Relaxed crystal structures

LaPdZnSi2 (I-4m2), relaxed in r2SCAN:
{"group": "I-4m2", "cell": {"a": 4.205, "c": 10.301}, "sites": [["La", "2a", 0, 0, 0], ["Pd", "2c", 0, 0.5, 0.25], ["Zn", "2d", 0, 0.5, 0.75], ["Si", "4e", 0, 0, 0.383]]}

Y3Zn4Si4 (Immm), relaxed in r2SCAN:
{"group": "Immm", "cell": {"a": 4.044, "b": 4.077, "c": 24.423}, "sites": [["Y", "2a", 0, 0, 0], ["Y", "4j", 0.5, 0, 0.3567], ["Zn", "4i", 0, 0, 0.2503], ["Zn", "4j", 0.5, 0, 0.0943], ["Si", "4i", 0, 0, 0.4524], ["Si", "4j", 0.5, 0, 0.1898]]}

Nb4ZnSi (P4/mcc), relaxed in r2SCAN:
{"group": "P4/mcc", "cell": {"a": 6.222, "c": 5.112}, "sites": [["Nb", "8m", 0.1627, 0.3471, 0], ["Zn", "2a", 0, 0, 0.25], ["Si", "2c", 0.5, 0.5, 0.25]]}

La6ZnSi2 (P-62m), relaxed in r2SCAN:
{"group": "P-62m", "cell": {"a": 8.14, "c": 4.563}, "sites": [["La", "3g", 0.2508, 0, 0.5], ["La", "3f", 0.544, 0, 0], ["Zn", "1a", 0, 0, 0], ["Si", "2d", "1/3", "2/3", 0.5]]}

Ce2Ni3ZnSi4 (P-4m2), relaxed in r2SCAN:
{"group": "P-4m2", "cell": {"a": 4.045, "c": 9.626}, "sites": [["Ce", "2g", 0, 0.5, 0.2564], ["Ni", "1a", 0, 0, 0], ["Ni", "2g", 0, 0.5, 0.6188], ["Zn", "1b", 0.5, 0.5, 0], ["Si", "1c", 0.5, 0.5, 0.5], ["Si", "1d", 0, 0, 0.5], ["Si", "2g", 0, 0.5, 0.8605]]}

La6ZnSi2 (Ama2), relaxed in r2SCAN:
{"group": "Ama2", "cell": {"a": 9.144, "b": 14.167, "c": 8.095}, "sites": [["La", "4a", 0, 0, 0.2508], ["La", "8c", 0.9743, 0.1281, 0.8945], ["La", "4b", 0.25, 0.0014, 0.5675], ["La", "4b", 0.25, 0.2644, 0.7503], ["La", "4b", 0.25, 0.7246, 0.7372], ["Zn", "4b", 0.25, 0.0289, 0.0003], ["Si", "8c", 0.0006, 0.3376, 0.0147]]}
